Relaxed structures from a DFT study of F in place of O at the 180° domain wall on (010) in polar orthorhombic (Pca21) HfO2

They can include metastable forms and reference structures, such as a clean host or a free molecule. Learned potentials proposed many of the starting structures, and made any amorphous part.

The defect with the wall at one place (FHf56O111, charge +1), relaxed in r2SCAN+rVV10:
168
Lattice="5.0433 5.2312 0 -5.0433 5.2312 0 0.0001 0.0002 35.0619" pbc="T T T"
O -1.22 1.366 0.226
O -3.742 6.479 0.227
O 1.301 6.479 0.227
O -1.22 6.597 0.226
Hf 0.079 2.797 1.15
Hf 0.079 8.028 1.15
Hf -2.443 5.051 1.151
Hf 2.6 5.051 1.151
O -3.093 3.284 2.109
O 1.951 3.284 2.109
O -0.57 4.567 2.109
O -0.57 9.798 2.109
O -0.558 1.952 2.884
O -3.079 5.901 2.884
O 1.964 5.901 2.884
O -0.558 7.183 2.884
Hf 0.102 0.18 3.832
Hf 0.102 5.411 3.831
Hf -2.419 7.675 3.833
Hf 2.624 7.675 3.833
O -1.164 3.858 4.793
O -3.685 3.999 4.793
O 1.358 3.999 4.793
O -1.164 9.089 4.793
O -1.158 1.239 5.215
O -1.158 6.471 5.215
O -3.68 6.619 5.215
O 1.363 6.619 5.215
Hf 0.1 2.795 6.151
Hf -2.422 5.066 6.153
Hf 2.621 5.066 6.153
Hf 0.1 8.026 6.153
O -3.105 3.31 7.145
O 1.938 3.31 7.144
O -0.582 4.553 7.145
O -0.582 9.784 7.144
O -0.571 1.944 7.879
O -3.091 5.922 7.879
O 1.952 5.92 7.88
O -0.57 7.176 7.88
Hf 0.111 0.186 8.832
Hf 0.112 5.413 8.834
Hf -2.41 7.685 8.834
Hf 2.635 7.684 8.833
O -1.156 3.856 9.814
O -3.678 4.013 9.814
O 1.365 4.011 9.816
O -1.156 9.093 9.814
O -1.14 1.24 10.23
O -1.141 6.474 10.227
O -3.663 6.631 10.226
O 1.381 6.632 10.228
Hf 0.114 8.037 11.149
Hf 0.112 2.798 11.164
Hf -2.409 5.075 11.157
Hf 2.633 5.074 11.161
O -3.099 3.322 12.169
O 1.948 3.319 12.165
O -0.567 4.561 12.153
O -0.575 9.786 12.172
O -0.559 1.95 12.909
O -3.079 5.924 12.89
O 1.969 5.929 12.898
O -0.554 7.186 12.89
Hf 0.126 0.187 13.85
Hf 0.119 5.437 13.828
Hf -2.377 7.687 13.831
Hf 2.638 7.692 13.845
O -1.143 3.882 14.799
O 1.375 4.022 14.821
O -1.146 9.097 14.849
O -3.665 4.025 14.855
O -1.126 6.468 15.244
O -3.639 6.647 15.221
O 1.391 6.64 15.242
O -1.119 1.269 15.284
Hf 0.159 2.857 16.07
Hf -2.405 5.078 16.195
Hf 2.643 5.083 16.198
Hf 0.12 8.026 16.195
O -3.097 3.315 17.214
O 1.924 3.323 17.186
O -0.583 4.502 17.186
O -0.585 9.811 17.209
F -0.559 1.952 17.878
O -3.151 5.932 17.889
O 1.965 5.943 17.911
O -0.579 7.149 17.898
Hf -4.909 5.307 18.941
Hf 0.106 5.381 18.884
Hf -2.416 7.663 18.882
Hf 2.541 7.688 18.95
O -1.153 3.799 19.823
O 1.373 3.998 19.839
O -3.679 3.979 19.867
O -1.145 9.031 19.858
O -1.168 6.426 20.243
O 3.875 6.435 20.163
O -3.692 6.598 20.246
O 1.339 6.606 20.273
Hf 0.11 2.773 21.23
Hf 2.627 5.042 21.235
Hf -2.403 5.048 21.263
Hf 0.08 7.986 21.271
O -3.092 3.267 22.173
O 1.959 3.269 22.169
O -0.563 4.547 22.17
O -0.564 9.786 22.165
O -0.604 1.918 22.912
O -3.116 5.892 22.94
O 1.922 5.887 22.932
O -0.608 7.151 22.95
Hf 0.058 0.164 23.927
Hf 0.062 5.389 23.935
Hf -2.468 7.656 23.935
Hf 2.581 7.651 23.923
O 1.276 3.846 24.829
O -1.245 3.97 24.823
O 3.797 3.973 24.823
O 1.276 9.077 24.824
O -1.217 6.468 25.284
O 3.829 6.471 25.274
O -3.74 6.581 25.279
O 1.306 6.58 25.277
Hf 0.009 2.784 26.233
Hf -2.511 5.037 26.231
Hf 2.534 5.039 26.233
Hf 0.012 8.015 26.23
O -1.863 3.266 27.161
O -4.386 4.559 27.161
O 0.659 4.559 27.161
O -1.863 8.498 27.161
O 0.663 1.935 27.94
O -1.862 5.891 27.94
O 3.186 5.893 27.938
O 0.663 7.166 27.938
Hf 0.007 0.166 28.914
Hf 0.005 5.398 28.913
Hf -2.516 7.662 28.914
Hf 2.527 7.663 28.915
O 1.266 3.848 29.841
O -1.256 3.983 29.841
O 3.787 3.984 29.84
O 1.266 9.079 29.841
O -1.247 1.367 30.272
O -3.769 6.466 30.273
O 1.274 6.466 30.272
O -1.247 6.598 30.272
Hf 0.007 2.787 31.23
Hf -2.515 5.049 31.231
Hf 2.528 5.048 31.231
Hf 0.006 8.018 31.23
O -1.857 3.276 32.174
O -4.38 4.561 32.174
O 0.663 4.561 32.174
O -1.857 8.507 32.174
O 0.677 1.947 32.952
O -1.845 5.893 32.952
O 3.198 5.893 32.952
O 0.678 7.178 32.952
Hf 0.03 0.179 33.912
Hf 0.03 5.41 33.912
Hf -2.492 7.664 33.913
Hf 2.552 7.664 33.913
O -1.193 3.862 34.833
O -3.714 3.982 34.832
O 1.33 3.982 34.832
O -1.193 9.094 34.833
